Relaxed structures: Pnma MoO3(100) on P63/mmc LaSeF(10-10)

5 cells of MoO3(100) on 2 of LaSeF(10-10), with [02-1] along [0001]; the film is strained by +0.2% and −4.3% in the plane and +2.3% along its normal. The learned potential PET-MAD placed the film on the substrate, for up to three pairs of terminations. DFT then relaxed up to 6 Å on each side of the interface, with the rest of the substrate held and the rest of the film rigid, and the same atoms of each slab alone.

The interface (20 F, 20 La, 30 Mo, 90 O and 20 Se atoms), relaxed in r2SCAN+rVV10:
180
Lattice="0 8.193 0 -8.4107 0 0 0 0 56" pbc="T T F"
F -4.205 2.047 7.556
F 0 2.047 7.556
La -6.308 2.048 8.767
La -2.103 2.048 8.767
Se -4.205 4.127 9.923
Se 0 4.127 9.923
Se -4.205 8.161 9.924
Se 0 8.161 9.924
F -6.307 2.046 11.126
F -2.101 2.046 11.126
La -6.309 6.142 11.118
La -2.103 6.142 11.118
La -8.409 2.049 12.335
La -4.204 2.049 12.335
F -8.41 6.142 12.359
F -4.204 6.142 12.359
Se -6.311 4.101 13.558
Se -2.106 4.101 13.558
Se -6.312 8.185 13.557
Se -2.106 8.185 13.557
F -4.205 2.048 14.772
F 0 2.048 14.772
La -4.205 6.145 14.772
La 0 6.145 14.772
La -6.308 2.048 15.986
La -2.103 2.048 15.986
F -6.308 6.145 15.986
F -2.103 6.145 15.986
Se -4.205 0 17.2
Se 0 0 17.2
Se -4.205 4.096 17.2
Se 0 4.096 17.2
F -6.308 2.048 18.414
F -2.103 2.048 18.414
La -6.308 6.145 18.414
La -2.103 6.145 18.414
La -4.205 2.048 19.628
La 0 2.048 19.628
F -4.205 6.145 19.628
F 0 6.145 19.628
Se -2.096 0.001 20.827
Se -6.302 4.099 20.838
Se -2.115 4.095 20.829
Se -6.321 8.19 20.837
F -4.216 2 22.017
F -8.409 2.091 22.018
La -8.405 6.138 22.086
La -4.228 6.153 22.085
F -2.113 6.148 23.241
La -6.315 2.046 23.268
La -2.109 2.046 23.259
F -6.318 6.145 23.322
Se -0.016 0.072 24.398
Se -4.207 4.021 24.386
Se -4.204 0.046 24.523
Se -0.026 4.051 24.518
La -2.131 6.143 25.645
La -6.339 6.152 25.769
F -4.263 5.895 26.751
F -0.018 6.363 26.764
O -0.465 1.151 28.049
O -6.969 4.564 28.04
O -5.726 7.721 28.038
O -3.841 2.944 28.056
O -2.16 6.202 28.136
Mo -0.429 1.209 29.716
Mo -3.788 2.853 29.721
Mo -7.099 4.486 29.722
Mo -5.509 7.76 29.716
Mo -2.084 6.124 29.821
O -2.171 2.072 29.994
O -0.471 5.339 29.971
O -3.906 6.985 29.954
O -7.248 0.427 30.08
O -5.516 3.716 30.103
O -4.754 1.266 30.202
O -8.086 2.921 30.193
O -3.046 4.551 30.311
O -6.442 6.186 30.316
O -1.399 7.827 30.324
O -0.531 1.276 32.198
O -3.876 2.886 32.198
O -7.25 4.539 32.181
O -2.209 6.18 32.158
O -5.566 7.815 32.176
O -3.119 0.468 32.415
O -6.473 2.113 32.405
O -1.417 3.764 32.414
O -4.791 5.386 32.424
O -8.162 7.03 32.428
Mo -4.901 1.349 32.729
Mo -8.257 2.998 32.73
Mo -3.22 4.62 32.726
Mo -6.584 6.271 32.726
Mo -1.534 7.921 32.726
O -4.83 1.321 34.393
O -8.195 2.959 34.393
O -3.148 4.598 34.393
O -6.513 6.237 34.393
O -1.466 7.875 34.393
O -7.353 0.5 35.033
O -2.307 2.138 35.033
O -5.671 3.777 35.033
O -0.625 5.416 35.033
O -3.989 7.054 35.033
Mo -7.43 0.553 36.701
Mo -2.384 2.192 36.701
Mo -5.748 3.83 36.701
Mo -0.702 5.469 36.701
Mo -4.066 7.108 36.701
O -0.559 1.378 37.001
O -3.924 3.016 37.001
O -7.288 4.655 37.001
O -2.242 6.293 37.001
O -5.606 7.932 37.001
O -3.032 0.493 37.239
O -6.396 2.132 37.239
O -1.35 3.77 37.239
O -4.714 5.409 37.239
O -8.078 7.048 37.239
O -7.234 0.485 39.144
O -2.187 2.124 39.144
O -5.551 3.763 39.144
O -0.505 5.401 39.144
O -3.869 7.04 39.144
O -4.656 1.245 39.383
O -8.02 2.884 39.383
O -2.974 4.522 39.383
O -6.338 6.161 39.383
O -1.291 7.8 39.383
Mo -2.839 0.413 39.682
Mo -6.204 2.051 39.682
Mo -1.157 3.69 39.682
Mo -4.521 5.328 39.682
Mo -7.886 6.967 39.682
O -2.916 0.46 41.352
O -6.28 2.098 41.352
O -1.233 3.737 41.352
O -4.598 5.375 41.352
O -7.962 7.014 41.352
O -0.393 1.272 41.999
O -3.757 2.911 41.999
O -7.121 4.55 41.999
O -2.075 6.188 41.999
O -5.439 7.827 41.999
Mo -0.329 1.238 43.667
Mo -3.693 2.877 43.667
Mo -7.058 4.516 43.667
Mo -2.011 6.154 43.667
Mo -5.375 7.793 43.667
O -7.162 0.492 43.981
O -2.116 2.131 43.981
O -5.48 3.769 43.981
O -0.434 5.408 43.981
O -3.798 7.047 43.981
O -4.705 1.339 44.193
O -8.069 2.977 44.193
O -3.023 4.616 44.193
O -6.387 6.255 44.193
O -1.341 7.893 44.193
O -0.464 1.316 46.128
O -3.828 2.955 46.128
O -7.193 4.593 46.128
O -2.146 6.232 46.128
O -5.511 7.87 46.128
O -3.052 0.533 46.361
O -6.416 2.172 46.361
O -1.37 3.81 46.361
O -4.734 5.449 46.361
O -8.098 7.087 46.361
Mo -4.847 1.399 46.675
Mo -8.211 3.038 46.675
Mo -3.165 4.677 46.675
Mo -6.529 6.315 46.675
Mo -1.483 7.954 46.675
O -4.78 1.37 48.336
O -8.144 3.009 48.336
O -3.098 4.648 48.336
O -6.462 6.286 48.336
O -1.416 7.925 48.336

The strained slab of Pnma MoO3(100) alone (30 Mo and 90 O atoms), relaxed in r2SCAN+rVV10:
120
Lattice="0 8.193 0 -8.4107 0 0 0 0 33.6" pbc="T T F"
O -0.457 1.219 6.715
O -3.821 2.858 6.715
O -7.185 4.496 6.715
O -2.139 6.135 6.715
O -5.503 7.774 6.715
Mo -0.392 1.189 8.377
Mo -3.757 2.828 8.377
Mo -7.121 4.466 8.377
Mo -2.075 6.105 8.377
Mo -5.439 7.744 8.377
O -7.225 0.438 8.694
O -2.178 2.077 8.693
O -5.543 3.715 8.694
O -0.496 5.354 8.693
O -3.86 6.993 8.694
O -4.779 1.291 8.911
O -8.143 2.929 8.911
O -3.096 4.568 8.912
O -6.461 6.207 8.911
O -1.414 7.845 8.911
O -0.535 1.268 10.85
O -3.9 2.906 10.85
O -7.264 4.545 10.85
O -2.218 6.183 10.85
O -5.582 7.822 10.85
O -3.133 0.486 11.062
O -6.497 2.125 11.062
O -1.45 3.764 11.062
O -4.815 5.402 11.062
O -8.179 7.041 11.062
Mo -4.929 1.363 11.38
Mo -8.293 3.002 11.38
Mo -3.247 4.64 11.38
Mo -6.611 6.279 11.38
Mo -1.565 7.918 11.38
O -4.86 1.33 13.046
O -8.225 2.968 13.046
O -3.178 4.607 13.046
O -6.543 6.246 13.046
O -1.496 7.884 13.046
O -7.383 0.509 13.687
O -2.337 2.147 13.687
O -5.701 3.786 13.687
O -0.654 5.425 13.687
O -4.019 7.063 13.687
Mo -7.46 0.562 15.354
Mo -2.414 2.201 15.354
Mo -5.778 3.839 15.354
Mo -0.732 5.478 15.354
Mo -4.096 7.117 15.354
O -0.589 1.387 15.655
O -3.954 3.025 15.655
O -7.318 4.664 15.655
O -2.271 6.302 15.655
O -5.636 7.941 15.655
O -3.061 0.502 15.892
O -6.426 2.141 15.892
O -1.379 3.779 15.892
O -4.744 5.418 15.892
O -8.108 7.056 15.892
O -7.263 0.494 17.798
O -2.217 2.133 17.798
O -5.581 3.772 17.798
O -0.535 5.41 17.798
O -3.899 7.049 17.798
O -4.685 1.254 18.036
O -8.05 2.893 18.036
O -3.003 4.531 18.036
O -6.368 6.17 18.036
O -1.321 7.809 18.036
Mo -2.869 0.421 18.335
Mo -6.233 2.06 18.335
Mo -1.187 3.699 18.335
Mo -4.551 5.337 18.335
Mo -7.915 6.976 18.335
O -2.945 0.469 20.006
O -6.31 2.107 20.006
O -1.263 3.746 20.006
O -4.627 5.384 20.006
O -7.992 7.023 20.006
O -0.423 1.281 20.653
O -3.787 2.92 20.653
O -7.151 4.559 20.653
O -2.105 6.197 20.653
O -5.469 7.836 20.653
Mo -0.359 1.247 22.32
Mo -3.723 2.886 22.32
Mo -7.087 4.525 22.32
Mo -2.041 6.163 22.32
Mo -5.405 7.802 22.32
O -7.192 0.501 22.634
O -2.146 2.14 22.634
O -5.51 3.778 22.634
O -0.463 5.417 22.634
O -3.828 7.056 22.634
O -4.735 1.348 22.846
O -8.099 2.986 22.846
O -3.053 4.625 22.846
O -6.417 6.263 22.846
O -1.37 7.902 22.846
O -0.494 1.325 24.782
O -3.858 2.963 24.782
O -7.223 4.602 24.782
O -2.176 6.241 24.782
O -5.54 7.879 24.782
O -3.082 0.542 25.014
O -6.446 2.18 25.014
O -1.399 3.819 25.014
O -4.764 5.458 25.014
O -8.128 7.096 25.014
Mo -4.877 1.408 25.328
Mo -8.241 3.047 25.328
Mo -3.195 4.686 25.328
Mo -6.559 6.324 25.328
Mo -1.513 7.963 25.328
O -4.81 1.379 26.989
O -8.174 3.018 26.989
O -3.128 4.657 26.989
O -6.492 6.295 26.989
O -1.446 7.934 26.989
